Relaxed structures from a DFT study of gaseous TaHF2; name: difluorohydridotantalum

They can include metastable forms and fragments. An ion may have rearranged or come apart. Learned potentials proposed many of the starting structures.

The neutral form of TaHF2 (2 F, 1 H and 1 Ta atoms, triplet), relaxed in ωB97X-D3(BJ):
4
pbc="F F F"
Ta 0.089 0.051 0.091
H -1.056 -0.598 -1.083
F 1.768 -0.722 -0.21
F -0.801 1.269 1.202

The cation of TaHF2 (2 F, 1 H and 1 Ta atoms, charge +1, doublet), relaxed in ωB97X-D3(BJ):
4
pbc="F F F"
Ta 0.096 0.267 -0.194
H -1.108 -0.675 -1.022
F 1.631 -0.665 -0.035
F -0.618 1.072 1.251

The anion of TaHF2 (2 F, 1 H and 1 Ta atoms, charge -1, doublet), relaxed in ωB97X-D3(BJ):
4
pbc="F F F"
Ta 0.108 0.059 0.134
H -0.95 -0.528 -1.197
F 1.822 -0.729 -0.147
F -0.979 1.197 1.21
